Cubic V7Ru from first principles

V7Ru was derived from V7Rh (Im-3m; itself a constructed crystal) by replacing Rh by Ru.

How was it computed?
Our DFT code relaxed the cell in r2SCAN, with our DFT code's soft PAW datasets, plane waves to 500 eV, Gaussian smearing of 0.1 eV. A copy was also relaxed with PBEsol (our DFT code).

Computing times, on virtual CPUs of a shared AMD EPYC server
Method | k-points | One run
r2SCAN (our DFT code) | 9×9×9 | 24 s on 1 CPU
PBEsol (our DFT code) | 9×9×9 | 16 s on 1 CPU
r2SCAN+SOC (our DFT code) | 9×9×9 | 66 s on 1 CPU
r2SCAN-L (VASP) | 9×9×9 | not given
HSE06 (our DFT code) | 7×7×7 | 33 s on 6 CPUs
N12-SX (VASP) | 8×8×8 | not given
One run is the wall time to compute the 8-atom cell from scratch, at fixed geometry with those k-points, plus any analysis of its bands, orbitals and charges, which differs between methods. N12-SX (VASP) takes its exact exchange from every second k-point along each axis.

The resistivity is only the part that phonons cause in a perfect, ordered crystal, by the Boltzmann equation with harmonic phonons and no thermal expansion. In tests, half of 74 compounds measured 1.1 to 2 times r2SCAN's value, or 1.2 to 2.1 times PBEsol's, in part from their defects. A quarter measured more, carbides often several times as much, and a few about a third less than was computed. With a mean free path under about 3 nm a real metal's resistivity begins to saturate. That is left out, and may be why PBEsol puts titanium's and vanadium's about 25% high. Vanadium's is 60% high in r2SCAN, which makes its coupling too strong.

Where are the atoms?
data_V7Ru
_symmetry_space_group_name_H-M 'Im-3m'
_symmetry_Int_Tables_number 229
_cell_length_a 5.952
_cell_length_b 5.952
_cell_length_c 5.952
_cell_angle_alpha 90
_cell_angle_beta 90
_cell_angle_gamma 90
loop_
_atom_site_label
_atom_site_fract_x
_atom_site_fract_y
_atom_site_fract_z
V1 0 0 0.5
V2 0.25 0.25 0.25
Ru1 0 0 0

What is known of its stability?
At 0 K, r2SCAN finds no imaginary vibration in a supercell of 64 atoms.

What does the calculation predict?
Formation energy (eV/atom): r2SCAN gives −0.185, PBEsol gives −0.165
Volume per atom (Å³): r2SCAN gives 13.18, PBEsol gives 12.89
Resistivity from phonons at 300 K (mean over directions), in μΩ cm: r2SCAN gives 35.5, PBEsol gives 27.8
Bulk modulus (GPa): PBEsol gives 220

It has no band gap in r2SCAN, and the states at the Fermi level are mainly V d. It has none in HSE06 or N12-SX either.